Relaxed structures from a DFT study of interstitial H in amorphous In-Ga-Zn oxide (In:Ga:Zn = 2:1:3)

They can include metastable forms and reference structures, such as a clean host or a free molecule. Learned potentials proposed many of the starting structures, and made any amorphous part.

A periodic cell (Ga12HIn24O90Zn36, charge -1), relaxed in r2SCAN:
163
Lattice="12.6289 0 0 0 12.6289 0 0 0 12.6289" pbc="T T T"
O 4.697 0.935 0.172
O 10.315 4.901 0.538
Zn 4.243 5.488 0.492
Zn 11.692 11.817 0.476
O 5.8 4.306 0.673
O 0.25 6.955 0.732
O 0.473 0.492 0.827
O 7.58 7.226 0.835
O 8.59 10.311 0.759
O 0.663 3.64 0.885
Zn 11.834 8.687 1.103
In 6.585 11.355 1.114
Zn 8.979 1.358 1.217
Zn 8.993 6.012 1.619
O 1.798 10.041 1.728
Zn 1.35 2.065 1.771
In 11.445 3.667 1.907
In 1.445 5.598 1.864
Zn 4.377 1.121 2.042
Zn 1.496 11.908 2.025
O 6.604 2.172 2.166
O 4.612 6.395 2.159
In 5.876 7.976 2.17
H 4.102 2.709 2.282
O 10.883 11.681 2.258
O 8.139 12.55 2.288
Ga 6.329 3.995 2.45
Ga 9.202 11.013 2.388
O 2.544 0.803 2.625
O 6.667 9.851 2.644
O 10.04 2.284 2.675
O 5.409 12.194 2.749
O 7.992 4.731 2.868
O 11.805 8.82 2.992
O 12.374 5.098 3.128
O 9.739 6.932 3.124
Ga 2.384 8.94 3.107
O 2.554 4.348 3.181
O 4.197 9.125 3.181
O 0.079 2.353 3.265
O 2.078 7.128 3.319
In 11.443 0.701 3.428
Zn 11.671 6.85 3.403
O 0.475 12.023 3.715
In 6.816 0.845 3.821
Ga 4.93 10.709 3.794
Zn 3.863 2.78 3.961
Zn 9.078 3.406 4.006
O 5.256 4.256 3.957
O 6.704 7.53 4.016
O 9.074 10.222 4.016
In 3.831 5.908 4.072
Zn 12.515 10.265 4.203
Ga 7.532 9.179 4.363
In 8.301 6.214 4.532
Zn 10.387 8.634 4.538
In 0.994 3.908 4.551
In 2.029 0.418 4.685
O 1.574 9.396 4.742
O 3.514 11.534 4.686
O 7.702 2.473 5.035
O 5.118 1.586 5.064
O 6.063 10.065 5.246
O 2.348 2.385 5.344
O 11.972 6.941 5.344
O 10.868 0.446 5.403
O 9.699 4.699 5.365
O 7.831 12.406 5.439
O 8.761 8.102 5.492
Zn 6.074 3.628 5.643
O 2.127 5.502 5.692
In 1.351 7.492 5.701
O 11.342 9.93 5.725
Zn 9.888 11.319 5.702
O 12.205 3.369 5.986
O 7.156 5.205 5.99
O 4.628 6.471 5.979
Zn 11.42 5.24 6.103
Zn 5.083 8.466 6.127
Ga 8.099 1.321 6.441
In 2.676 10.631 6.369
O 1.311 12.201 6.505
Ga 11.357 1.823 6.569
O 3.291 8.716 6.716
Zn 8.669 4.546 7.047
In 6.791 11.192 6.972
In 4.67 1.249 7.084
Zn 6.39 6.517 7.116
O 9.632 1.975 7.191
Zn 1.585 2.464 7.233
O 8.871 10.53 7.184
O 4.967 3.501 7.327
O 4.651 11.598 7.346
In 3.528 5.209 7.366
O 6.623 8.487 7.45
Zn 8.722 8.479 7.393
Zn 11.862 9.13 7.427
O 6.761 0.863 7.702
O 0.815 7.938 7.708
O 12.525 1.62 8.043
O 11.565 5.434 8.042
O 8.632 6.426 8.007
O 2.978 1.429 8.237
O 1.877 4.136 8.265
In 0.57 12.148 8.508
O 8.06 3.658 8.595
Zn 2.653 8.546 8.605
O 10.458 8.3 8.657
O 2.231 10.693 8.654
O 5.73 5.904 8.83
Ga 10.294 6.471 8.82
O 11.817 10.592 8.774
In 0.772 6.032 8.921
Zn 9.072 2.148 9.038
O 2.856 6.606 8.999
Zn 9.268 10.972 9.003
Ga 4.008 11.071 9.033
O 7.076 10.938 9.097
In 6.077 3.809 9.293
Zn 6.371 9.097 9.31
Zn 3.034 2.834 9.571
O 4.443 9.338 9.604
O 9.212 0.286 9.718
Zn 12.508 2.992 9.68
Zn 7.568 6.371 9.668
In 6.763 0.166 9.945
Zn 4.264 6.032 10.219
O 4.655 12.325 10.169
O 10.607 2.653 10.342
O 12.391 0.129 10.437
O 6.433 2.109 10.43
O 4.232 4.069 10.359
O 9.933 5.855 10.525
O 0.116 7.498 10.503
In 11.514 9.287 10.455
O 0.136 4.787 10.615
O 7.362 8.064 10.589
Ga 10.728 0.818 10.732
O 1.527 2.362 10.769
O 9.599 10.208 10.763
O 7.346 4.899 10.944
In 9.222 4.04 11.373
Zn 1.214 0.682 11.645
Zn 4.513 8.839 11.568
O 2.568 8.781 11.722
Zn 1.52 3.994 11.781
In 11.549 6.179 11.837
O 4.917 6.926 11.822
Zn 1.607 7.189 11.844
Zn 8.918 11.649 11.868
Ga 4.241 12.028 11.927
O 2.412 11.763 11.956
O 7.188 12.48 12.047
In 8.632 8.625 12.088
Zn 6.627 6.029 12.271
O 10.595 8.069 12.318
O 12.456 10.142 12.335
O 10.252 0.342 12.453
In 6.329 2.291 12.503
Ga 1.701 10.144 12.483
O 8.392 2.637 12.595
O 2.439 5.531 12.553
O 5.031 10.463 12.588

A periodic cell (Ga12HIn24O90Zn36, charge -1), relaxed in HSE06:
163
Lattice="12.6289 0 0 0 12.6289 0 0 0 12.6289" pbc="T T T"
O 4.713 0.933 0.17
O 10.316 4.895 0.54
Zn 4.242 5.518 0.508
Zn 11.692 11.83 0.483
O 5.792 4.305 0.675
O 0.226 6.933 0.734
O 0.497 0.477 0.811
O 7.578 7.23 0.829
O 8.6 10.309 0.767
O 0.648 3.632 0.892
Zn 11.835 8.682 1.095
In 6.587 11.35 1.12
Zn 8.971 1.369 1.233
Zn 8.979 6.01 1.626
O 1.808 10.041 1.735
Zn 1.335 2.049 1.776
In 11.444 3.666 1.909
In 1.429 5.585 1.866
Zn 4.369 1.099 2.034
Zn 1.497 11.908 2.038
O 6.614 2.183 2.175
O 4.651 6.396 2.18
In 5.903 7.974 2.198
H 4.114 2.702 2.284
O 10.864 11.719 2.257
O 8.123 12.553 2.286
Ga 9.194 11.03 2.393
Ga 6.311 3.999 2.453
O 2.544 0.802 2.642
O 6.683 9.848 2.639
O 10.04 2.303 2.681
O 5.419 12.187 2.757
O 7.965 4.748 2.877
O 11.795 8.82 2.989
O 12.371 5.087 3.124
O 9.732 6.926 3.124
Ga 2.404 8.93 3.102
O 2.537 4.345 3.182
O 4.212 9.132 3.177
O 0.061 2.345 3.255
O 2.098 7.119 3.284
In 11.438 0.704 3.442
Zn 11.659 6.84 3.396
O 0.469 12.022 3.721
In 6.801 0.858 3.825
Ga 4.934 10.712 3.801
Zn 3.854 2.771 3.969
Zn 9.051 3.424 4.008
O 5.234 4.253 3.958
O 6.714 7.556 4.042
O 9.082 10.242 4.02
In 3.815 5.896 4.061
Zn 12.537 10.249 4.211
Ga 7.545 9.203 4.371
In 0.981 3.89 4.541
In 8.304 6.236 4.536
Zn 10.399 8.646 4.539
In 2.027 0.399 4.688
O 1.59 9.364 4.738
O 3.507 11.523 4.686
O 7.684 2.486 5.045
O 5.104 1.573 5.065
O 6.076 10.083 5.246
O 2.317 2.366 5.33
O 11.97 6.94 5.329
O 10.876 0.442 5.403
O 9.683 4.718 5.365
O 7.803 12.433 5.441
O 8.775 8.118 5.486
Zn 6.069 3.659 5.643
O 2.103 5.5 5.674
In 1.333 7.48 5.691
O 11.359 9.927 5.736
Zn 9.908 11.311 5.722
O 12.179 3.368 5.955
O 7.148 5.239 5.976
O 4.595 6.461 5.972
Zn 11.409 5.241 6.102
Zn 5.099 8.466 6.108
Ga 8.085 1.339 6.446
In 2.696 10.637 6.377
O 1.325 12.186 6.505
Ga 11.357 1.824 6.565
O 3.321 8.742 6.714
Zn 8.646 4.58 7.046
In 6.791 11.221 6.966
In 4.689 1.26 7.081
Zn 6.349 6.503 7.127
O 9.636 1.944 7.188
Zn 1.6 2.44 7.231
O 8.857 10.542 7.188
O 4.954 3.525 7.317
In 3.493 5.192 7.336
O 4.665 11.607 7.346
O 6.623 8.466 7.447
Zn 8.717 8.471 7.386
Zn 11.878 9.122 7.443
O 6.753 0.872 7.706
O 0.837 7.92 7.692
O 12.537 1.61 8.02
O 11.585 5.461 8.037
O 8.657 6.42 8.018
O 3.012 1.437 8.225
O 1.869 4.129 8.251
O 8.017 3.62 8.543
In 0.576 12.133 8.498
Zn 2.678 8.533 8.579
O 2.251 10.709 8.645
O 10.462 8.302 8.663
Ga 10.312 6.477 8.828
O 11.88 10.564 8.799
O 5.77 5.9 8.858
In 0.78 6.032 8.925
Zn 9.08 2.158 9.028
O 2.863 6.584 8.973
Zn 9.203 10.975 9.024
Ga 4.022 11.071 9.027
O 7.058 10.954 9.087
In 6.08 3.808 9.296
Zn 6.373 9.094 9.301
Zn 3.031 2.838 9.567
O 4.447 9.341 9.61
O 9.2 0.291 9.723
Zn 12.515 2.982 9.689
Zn 7.588 6.373 9.677
In 6.751 0.172 9.961
Zn 4.277 6.023 10.2
O 4.66 12.314 10.174
O 10.597 2.652 10.341
O 4.245 4.064 10.341
O 12.39 0.158 10.404
O 6.424 2.11 10.442
O 9.957 5.827 10.519
O 0.111 7.497 10.504
In 11.51 9.285 10.459
O 0.144 4.795 10.613
O 7.383 8.077 10.59
Ga 10.72 0.815 10.721
O 1.534 2.367 10.773
O 9.604 10.209 10.766
O 7.379 4.895 10.953
In 9.235 4.036 11.402
Zn 1.219 0.667 11.623
Zn 4.498 8.841 11.572
Zn 1.503 3.997 11.794
In 11.545 6.181 11.831
O 4.913 6.92 11.813
O 2.56 8.775 11.752
Zn 1.591 7.188 11.862
Zn 8.921 11.648 11.879
Ga 4.253 12.024 11.929
O 2.426 11.754 11.952
O 7.179 12.445 12.041
In 8.634 8.632 12.096
Zn 6.622 6.028 12.263
O 10.589 8.067 12.305
O 12.459 10.144 12.341
O 10.257 0.342 12.439
In 6.321 2.309 12.507
Ga 1.703 10.15 12.492
O 8.382 2.625 12.588
O 2.432 5.53 12.579
O 5.035 10.465 12.598

A periodic cell (Ga12HIn24O90Zn36, charge -1), relaxed in r2SCAN:
163
Lattice="12.6289 0 0 0 12.6289 0 0 0 12.6289" pbc="T T T"
O 4.672 1.05 0.048
O 8.059 2.733 0.114
O 10.225 4.853 0.515
H 2.702 5.2 0.646
Zn 4.23 5.623 0.596
O 0.308 6.874 0.613
Zn 11.775 11.926 0.588
O 5.505 4.189 0.753
O 7.507 7.204 0.771
O 8.765 10.27 0.787
O 0.64 3.714 0.873
O 0.618 0.57 0.96
Zn 11.834 8.641 1.064
In 6.631 11.23 1.144
Zn 8.788 1.367 1.163
Zn 8.77 5.859 1.555
O 1.899 10.202 1.815
Zn 4.573 1.051 1.948
Zn 1.452 2.252 1.88
In 11.404 3.688 1.908
In 1.417 5.594 1.907
Zn 1.747 12.11 2.147
O 4.818 6.272 2.316
In 5.941 7.928 2.275
O 8.121 12.54 2.295
O 6.183 2.076 2.396
Ga 9.276 11.047 2.397
O 10.979 11.705 2.362
Ga 6.144 3.938 2.458
O 9.978 2.298 2.632
O 6.909 9.696 2.563
O 2.825 1.175 2.775
O 5.411 12.034 2.766
O 7.792 4.677 2.899
O 11.75 8.798 2.94
O 9.552 6.83 2.991
O 12.329 5.153 3.125
Ga 2.463 8.935 3.076
O 0.038 2.436 3.245
O 2.494 4.164 3.212
O 2.168 7.102 3.228
O 4.278 9.131 3.204
Zn 11.429 6.833 3.316
In 11.459 0.778 3.475
O 0.587 12.165 3.728
In 6.768 0.743 3.91
Zn 8.983 3.393 3.96
O 5.088 4.074 4.024
O 9.164 10.295 4.034
Zn 12.524 10.349 3.998
Ga 4.83 10.736 3.961
Zn 3.773 2.623 4.141
In 3.753 5.799 4.079
O 6.591 7.635 4.262
Ga 7.628 9.261 4.331
In 8.235 6.25 4.541
In 0.92 3.891 4.613
O 1.494 9.296 4.609
Zn 10.529 8.704 4.709
O 3.327 11.385 4.754
In 2.084 0.391 4.902
O 4.971 1.297 5.069
O 7.643 2.466 5.068
O 6.186 10.194 5.194
O 9.657 4.718 5.278
O 11.767 7.02 5.277
O 10.836 0.582 5.431
O 8.837 8.13 5.413
O 7.943 12.424 5.446
O 2.236 2.373 5.485
Zn 6.107 3.669 5.648
In 1.141 7.45 5.637
O 1.991 5.519 5.664
O 11.436 10.153 5.65
Zn 9.883 11.412 5.664
O 4.599 6.371 5.915
Zn 5.276 8.368 5.851
O 12.092 3.441 6.013
O 7.14 5.252 6.059
Zn 11.345 5.283 6.101
In 2.296 10.364 6.39
Ga 8.177 1.334 6.451
O 1.199 12.132 6.582
Ga 11.33 1.891 6.661
O 3.698 8.928 6.704
Zn 8.743 4.594 7.001
In 6.872 11.189 6.998
O 8.934 10.504 7.15
In 4.746 1.153 7.151
Zn 6.29 6.482 7.232
O 9.615 2.036 7.324
O 5.022 3.339 7.27
In 3.551 5.217 7.321
Zn 8.758 8.445 7.34
O 1.039 8.699 7.296
Zn 1.664 2.412 7.385
O 6.705 8.365 7.445
Zn 11.884 9.473 7.429
O 4.821 11.649 7.381
O 6.885 0.84 7.718
O 11.89 5.706 7.934
O 8.906 6.455 7.912
O 12.555 1.66 8.078
O 3.009 1.287 8.316
O 2.146 4.022 8.374
Zn 2.886 8.544 8.451
O 8.127 3.893 8.621
O 10.556 8.441 8.583
In 0.686 12.22 8.637
O 2.737 6.67 8.67
O 2.292 10.774 8.741
O 5.345 5.716 8.754
Ga 10.574 6.608 8.787
O 11.813 10.764 8.936
Zn 9.336 10.886 8.99
Ga 4.082 11.076 8.973
Zn 8.808 2.142 9.136
In 6.117 3.757 9.128
O 7.14 10.793 9.104
In 0.951 5.675 9.195
Zn 6.403 8.965 9.296
Zn 8.016 6.148 9.624
O 4.492 9.333 9.62
O 9.2 0.151 9.728
Zn 3.175 2.645 9.704
Zn 12.41 2.677 9.86
In 6.857 0.01 9.995
O 6.907 2.061 10.225
Zn 4.016 5.84 10.241
O 4.742 12.315 10.164
O 10.369 2.579 10.422
O 9.903 5.854 10.408
O 12.6 7.408 10.38
O 12.394 0.424 10.491
In 11.538 9.281 10.471
O 4.572 3.627 10.58
O 12.429 4.512 10.63
O 7.397 7.848 10.584
Ga 10.614 0.763 10.771
O 1.622 2.36 10.84
O 9.587 10.094 10.771
O 7.272 4.9 10.974
O 2.249 5.591 11.033
In 9.116 3.97 11.452
Zn 4.403 8.889 11.559
Zn 1.543 7.251 11.683
Zn 1.28 0.742 11.761
Zn 1.404 4.036 11.761
In 11.485 6.099 11.808
O 4.717 6.934 11.817
O 2.494 8.83 11.84
Zn 6.553 6.419 11.877
Zn 8.99 11.551 11.901
Ga 4.287 12.049 11.912
O 2.446 11.812 11.995
In 6.004 2.648 12.071
In 8.666 8.582 12.113
O 7.223 12.285 12.057
O 10.627 8.006 12.303
O 12.451 10.201 12.398
O 10.239 0.331 12.53
Ga 1.696 10.235 12.583
O 4.997 10.469 12.618

A periodic cell (Ga12HIn24O90Zn36, charge -1), relaxed in HSE06:
163
Lattice="12.6289 0 0 0 12.6289 0 0 0 12.6289" pbc="T T T"
O 4.688 1.038 0.047
O 4.991 10.466 0.006
O 8.044 2.722 0.096
O 10.223 4.839 0.507
H 2.684 5.254 0.633
Zn 4.243 5.63 0.612
O 0.288 6.851 0.612
Zn 11.771 11.93 0.596
O 5.488 4.168 0.766
O 7.509 7.215 0.778
O 8.767 10.271 0.796
O 0.63 0.559 0.946
O 0.644 3.711 0.876
Zn 11.836 8.631 1.058
Zn 8.795 1.382 1.171
In 6.623 11.222 1.153
Zn 8.766 5.859 1.561
O 1.907 10.195 1.818
Zn 4.585 1.039 1.945
Zn 1.446 2.236 1.879
In 11.416 3.69 1.898
In 1.415 5.59 1.907
Zn 1.749 12.107 2.148
O 4.826 6.284 2.329
In 5.95 7.927 2.3
O 8.106 12.547 2.287
O 6.176 2.077 2.422
Ga 9.265 11.067 2.398
O 10.957 11.741 2.362
Ga 6.136 3.933 2.467
O 9.99 2.321 2.627
O 6.914 9.692 2.559
O 2.834 1.171 2.774
O 5.42 12.028 2.781
O 7.777 4.683 2.901
O 11.747 8.794 2.939
O 9.555 6.814 3
O 12.334 5.141 3.115
Ga 2.479 8.927 3.071
O 0.034 2.43 3.237
O 2.485 4.177 3.215
O 2.181 7.098 3.205
O 4.287 9.14 3.216
Zn 11.433 6.819 3.317
In 11.461 0.784 3.48
O 0.584 12.161 3.723
In 6.766 0.748 3.916
Zn 8.979 3.414 3.96
O 5.071 4.074 4.024
O 9.16 10.306 4.029
Zn 12.543 10.333 4.014
Ga 4.828 10.742 3.978
Zn 3.773 2.607 4.149
In 3.745 5.795 4.075
O 6.606 7.647 4.269
Ga 7.629 9.275 4.334
In 8.242 6.263 4.545
In 0.922 3.883 4.602
O 1.516 9.274 4.608
Zn 10.526 8.713 4.683
O 3.325 11.39 4.769
In 2.068 0.374 4.905
O 4.989 1.298 5.078
O 7.651 2.47 5.066
O 6.196 10.208 5.201
O 9.65 4.731 5.289
O 11.772 7.015 5.268
O 10.849 0.584 5.425
O 8.841 8.14 5.405
O 7.943 12.439 5.44
O 2.22 2.351 5.464
Zn 6.109 3.674 5.639
In 1.128 7.44 5.633
O 1.979 5.524 5.655
O 11.438 10.141 5.652
Zn 9.893 11.405 5.667
O 4.567 6.39 5.909
Zn 5.287 8.388 5.871
O 12.092 3.439 5.988
O 7.132 5.269 6.038
Zn 11.349 5.281 6.102
Ga 8.19 1.345 6.441
In 2.292 10.354 6.39
O 1.197 12.113 6.577
Ga 11.341 1.893 6.653
O 3.739 8.993 6.747
Zn 8.718 4.618 7.006
In 6.886 11.223 6.996
In 4.779 1.167 7.149
Zn 6.268 6.467 7.229
O 8.926 10.514 7.155
O 9.632 2.015 7.322
O 5.033 3.345 7.266
In 3.541 5.233 7.32
Zn 8.755 8.439 7.329
O 1.055 8.698 7.273
Zn 1.692 2.404 7.378
Zn 11.891 9.46 7.434
O 4.858 11.678 7.397
O 6.709 8.34 7.457
O 6.91 0.853 7.713
O 11.901 5.718 7.935
O 8.914 6.45 7.926
O 12.575 1.652 8.055
O 3.053 1.308 8.299
O 2.151 4.029 8.359
Zn 2.903 8.537 8.449
O 8.1 3.864 8.6
O 10.556 8.437 8.582
In 0.673 12.205 8.62
O 5.321 5.702 8.744
O 2.716 6.667 8.665
O 2.296 10.805 8.732
Ga 10.585 6.609 8.79
O 11.847 10.74 8.954
Zn 9.296 10.881 9.008
Ga 4.086 11.081 8.958
Zn 8.792 2.126 9.124
In 6.112 3.759 9.124
O 7.139 10.808 9.099
In 0.949 5.662 9.197
Zn 6.399 8.977 9.292
Zn 8.04 6.176 9.648
O 4.491 9.345 9.63
O 9.188 0.145 9.746
Zn 3.174 2.655 9.7
Zn 12.414 2.656 9.857
In 6.841 0.006 10.013
O 6.874 2.051 10.226
O 4.742 12.297 10.172
Zn 4.011 5.819 10.253
O 10.343 2.58 10.422
O 9.917 5.844 10.403
O 12.579 7.405 10.384
O 12.38 0.453 10.463
In 11.529 9.272 10.473
O 4.582 3.634 10.577
O 12.423 4.503 10.618
O 7.408 7.872 10.599
Ga 10.601 0.772 10.77
O 1.632 2.353 10.84
O 9.594 10.085 10.78
O 7.289 4.916 10.973
O 2.233 5.585 11.025
In 9.107 3.964 11.456
Zn 4.383 8.888 11.563
Zn 1.278 0.722 11.741
Zn 1.524 7.241 11.685
Zn 1.387 4.027 11.755
In 11.476 6.092 11.804
O 4.719 6.925 11.813
Zn 6.562 6.443 11.873
O 2.478 8.819 11.853
Zn 8.985 11.548 11.908
Ga 4.29 12.039 11.916
O 2.451 11.8 11.997
In 5.992 2.652 12.066
In 8.67 8.589 12.132
O 7.207 12.242 12.053
O 10.614 7.993 12.306
O 12.452 10.197 12.404
O 10.239 0.326 12.519
Ga 1.694 10.23 12.588

A periodic cell (Ga12HIn24O90Zn36, charge -1), relaxed in r2SCAN:
163
Lattice="12.6289 0 0 0 12.6289 0 0 0 12.6289" pbc="T T T"
O 4.708 1.017 0.035
Ga 1.762 10.316 0.006
O 8.354 2.681 0.065
Zn 4.271 5.493 0.406
O 10.249 4.938 0.509
Zn 11.912 11.989 0.563
O 5.512 4.063 0.659
O 0.174 7.003 0.701
O 0.54 3.735 0.821
O 7.528 7.28 0.797
O 8.697 10.34 0.767
O 0.77 0.576 0.99
In 6.692 11.302 1.049
Zn 11.825 8.753 1.08
Zn 9.027 1.332 1.172
Zn 8.804 5.901 1.557
In 1.346 5.644 1.802
Zn 4.571 1.137 1.923
Zn 1.469 2.35 1.853
In 11.377 3.743 1.92
O 2.003 10.362 1.857
O 4.892 6.082 2.232
In 5.943 7.839 2.236
O 6.268 2.115 2.272
O 10.953 11.771 2.265
O 8.178 12.571 2.282
Ga 6.054 4.022 2.435
Ga 9.294 11.055 2.393
Zn 1.902 12.251 2.383
O 6.747 9.765 2.609
O 5.472 12.099 2.638
O 9.974 2.336 2.692
O 2.886 1.346 2.754
O 7.749 4.716 2.872
O 2.421 4.28 3.006
O 9.57 6.875 3.008
O 11.766 8.869 2.967
Ga 2.455 8.972 3.007
O 12.297 5.19 3.133
O 2.195 7.156 3.071
O 4.284 9.016 3.144
O 0.046 2.461 3.237
Zn 11.479 6.9 3.291
In 11.431 0.81 3.401
Ga 5.116 10.577 3.647
O 0.525 12.129 3.743
In 6.809 0.774 3.831
Zn 8.908 3.428 3.972
O 4.993 3.945 3.993
In 3.696 5.75 3.991
O 9.165 10.266 4.012
Zn 12.555 10.331 4.099
O 6.59 7.608 4.222
Zn 3.699 2.417 4.277
Ga 7.643 9.219 4.352
In 8.254 6.243 4.534
O 3.639 11.498 4.524
In 0.963 3.973 4.559
O 1.635 9.44 4.631
Zn 10.528 8.668 4.747
H 4.095 12.373 4.747
O 4.964 1.079 5.094
O 7.546 2.471 5.052
O 6.184 10.145 5.19
O 9.638 4.72 5.298
O 11.814 7.101 5.273
O 11.038 0.52 5.436
In 1.181 0.635 5.35
O 8.816 8.125 5.445
O 7.965 12.425 5.423
O 1.9 5.714 5.534
Zn 6.014 3.737 5.64
In 1.218 7.643 5.643
O 2.662 3.213 5.734
O 11.444 10.073 5.731
Zn 9.924 11.393 5.688
Zn 5.198 8.33 5.83
O 4.548 6.23 5.914
O 12.117 3.493 5.968
O 7.136 5.242 6.015
Zn 11.359 5.344 6.028
In 2.799 10.628 6.301
Ga 8.08 1.341 6.436
Ga 11.337 1.952 6.624
O 3.464 8.726 6.568
O 1.089 11.694 6.693
Zn 8.689 4.589 7.031
In 6.846 11.165 6.97
In 3.297 4.944 7.073
Zn 6.212 6.47 7.14
In 4.69 1.188 7.192
O 9.584 2.053 7.177
O 8.937 10.526 7.181
Zn 1.578 2.454 7.263
O 4.637 11.554 7.312
O 5.07 3.363 7.351
O 6.62 8.424 7.367
Zn 8.703 8.476 7.366
Zn 11.941 9.321 7.476
O 6.804 0.776 7.699
O 0.868 8.083 7.664
O 8.768 6.477 7.917
O 11.664 5.558 7.96
O 12.49 1.662 8.102
O 2.928 1.355 8.286
O 1.802 4.103 8.348
Zn 2.793 8.511 8.45
O 8.166 3.799 8.671
O 10.539 8.386 8.669
In 0.712 12.104 8.716
O 2.901 6.56 8.815
Ga 10.4 6.561 8.778
O 2.325 10.623 8.776
O 5.89 5.902 8.921
In 0.827 6.115 8.909
O 11.749 10.709 8.899
Zn 9.591 10.994 8.932
Ga 4.104 10.997 9.041
Zn 9.067 2.178 9.064
O 7.029 10.83 9.057
In 6.124 3.785 9.259
Zn 6.416 8.955 9.263
Zn 3.044 2.812 9.593
Zn 12.549 3.083 9.643
Zn 7.784 6.198 9.594
O 4.496 9.245 9.596
O 9.332 0.287 9.696
In 6.891 0.063 9.932
Zn 4.253 5.981 10.075
O 4.76 12.323 10.1
O 6.673 2.07 10.322
O 4.302 4.015 10.327
O 10.622 2.695 10.359
O 9.93 5.878 10.453
O 0.183 7.559 10.495
In 11.553 9.311 10.526
O 12.511 0.171 10.561
O 0.119 4.862 10.579
O 7.405 7.929 10.606
Ga 10.831 0.87 10.723
O 1.546 2.442 10.804
O 9.599 10.218 10.751
O 7.343 4.887 11.066
In 9.221 4.035 11.394
Zn 4.457 8.883 11.56
O 4.798 6.943 11.733
Zn 1.347 0.804 11.76
Zn 1.498 4.086 11.768
In 11.531 6.201 11.802
Zn 6.627 6.423 11.917
Zn 1.606 7.284 11.875
Zn 9.073 11.687 11.87
O 2.485 11.817 11.858
Ga 4.309 12.061 11.856
O 2.596 8.847 12.044
O 7.306 12.466 12.025
In 8.667 8.679 12.062
O 10.628 8.123 12.254
In 6.323 2.373 12.356
O 12.517 10.227 12.433
O 10.382 0.408 12.47
O 2.429 5.603 12.535
O 5.106 10.502 12.52

A periodic cell (Ga12HIn24O90Zn36, charge -1), relaxed in HSE06:
163
Lattice="12.6289 0 0 0 12.6289 0 0 0 12.6289" pbc="T T T"
O 4.723 1.034 0.018
O 8.317 2.664 0.036
Ga 1.751 10.314 0.025
Zn 4.273 5.506 0.414
O 10.251 4.919 0.504
O 0.19 6.986 0.626
Zn 11.892 11.98 0.592
O 5.535 4.076 0.654
O 0.538 3.712 0.78
O 7.558 7.275 0.809
O 8.672 10.34 0.787
O 0.742 0.581 0.986
Zn 11.882 8.713 1.06
In 6.678 11.313 1.052
Zn 9.02 1.348 1.169
Zn 8.841 5.91 1.575
In 1.362 5.663 1.716
Zn 1.485 2.362 1.834
Zn 4.593 1.127 1.901
In 11.406 3.735 1.885
O 1.983 10.373 1.881
O 4.945 6.082 2.223
In 5.981 7.842 2.229
O 6.249 2.134 2.309
O 10.923 11.801 2.289
O 8.161 12.582 2.271
Ga 6.062 4.039 2.43
Ga 9.27 11.071 2.407
Zn 1.874 12.27 2.395
O 6.747 9.786 2.623
O 2.9 1.341 2.715
O 10.01 2.34 2.663
O 5.477 12.094 2.65
O 2.429 4.296 2.934
O 7.769 4.707 2.864
O 9.636 6.851 3.024
O 2.227 7.157 2.975
O 11.806 8.856 2.96
Ga 2.483 8.963 2.971
O 12.335 5.176 3.074
O 4.307 9 3.124
O 0.055 2.459 3.209
Zn 11.547 6.887 3.275
In 11.462 0.814 3.41
Ga 5.155 10.544 3.638
In 6.802 0.772 3.82
O 0.531 12.107 3.784
Zn 8.935 3.426 3.941
In 3.697 5.793 3.907
O 4.979 3.971 3.986
O 9.16 10.256 4.014
O 6.703 7.581 4.142
Zn 12.607 10.286 4.102
Zn 3.714 2.401 4.22
Ga 7.657 9.191 4.377
In 0.973 3.98 4.48
In 8.305 6.237 4.521
O 3.688 11.459 4.532
O 1.702 9.379 4.645
Zn 10.547 8.654 4.708
H 4.115 12.342 4.74
O 7.588 2.45 5.024
O 4.965 1.075 5.078
O 6.171 10.081 5.229
O 9.655 4.702 5.294
O 11.863 7.083 5.253
O 11.064 0.534 5.444
In 1.103 0.594 5.447
O 1.969 5.713 5.424
O 7.929 12.422 5.4
O 8.855 8.11 5.459
Zn 6.097 3.708 5.559
O 2.624 3.157 5.654
In 1.241 7.611 5.67
O 11.473 10.04 5.728
Zn 9.964 11.367 5.688
O 12.162 3.52 5.932
O 4.553 6.308 5.876
O 7.15 5.245 5.968
Zn 11.369 5.347 6.025
Zn 5.146 8.398 6.033
In 2.825 10.607 6.261
Ga 8.09 1.327 6.419
Ga 11.352 2.001 6.616
In 3.434 4.78 6.812
O 3.413 8.745 6.774
O 1.144 11.635 6.783
Zn 8.682 4.584 7.015
In 6.855 11.192 6.956
Zn 6.25 6.444 7.121
In 4.695 1.191 7.154
O 9.597 2.022 7.163
O 8.928 10.552 7.153
Zn 1.556 2.547 7.297
O 5.111 3.368 7.263
O 4.606 11.551 7.329
O 6.641 8.399 7.41
Zn 8.725 8.46 7.367
Zn 11.897 9.261 7.49
O 6.79 0.771 7.664
O 0.849 8.012 7.667
O 8.741 6.417 7.939
O 11.642 5.564 7.956
O 12.478 1.787 8.118
O 2.976 1.471 8.24
O 2.008 4.335 8.247
O 8.101 3.733 8.598
O 10.441 8.371 8.606
Zn 2.641 8.608 8.655
Ga 10.378 6.545 8.796
In 0.681 12 8.78
O 5.809 5.904 8.891
In 0.813 6.097 8.896
O 11.727 10.646 8.928
Zn 9.05 2.165 9.045
O 2.293 10.63 8.989
O 7.078 10.865 9.036
Zn 9.477 10.968 8.951
Ga 4.089 11.008 9.061
In 6.108 3.795 9.225
Zn 6.431 8.993 9.296
Zn 3.063 2.851 9.597
Zn 7.731 6.222 9.586
O 9.302 0.273 9.692
Zn 12.456 3.041 9.717
O 2.602 6.923 9.67
O 4.548 9.312 9.661
In 6.859 0.072 9.941
Zn 4.229 5.994 10.111
O 4.749 12.337 10.108
O 6.629 2.072 10.294
O 4.334 4.028 10.328
O 10.55 2.669 10.393
O 12.481 0.211 10.525
O 0.101 4.834 10.542
O 9.931 5.853 10.464
O 0 7.554 10.45
O 7.423 7.935 10.617
In 11.489 9.303 10.561
Ga 10.778 0.842 10.727
O 1.55 2.442 10.769
O 9.563 10.196 10.764
O 7.344 4.889 11.027
In 9.205 4.046 11.419
Zn 1.72 7.249 11.565
Zn 4.42 8.886 11.599
Zn 1.491 4.094 11.736
Zn 1.325 0.807 11.752
In 11.529 6.213 11.79
O 4.85 6.965 11.799
Zn 6.653 6.412 11.934
Zn 9.043 11.665 11.888
O 2.478 11.834 11.908
Ga 4.3 12.069 11.864
O 7.284 12.435 12.007
In 8.653 8.672 12.1
O 2.576 8.828 12.136
In 6.291 2.414 12.309
O 10.591 8.119 12.295
O 12.507 10.239 12.437
O 10.36 0.377 12.467
O 2.45 5.577 12.501
O 5.089 10.528 12.551
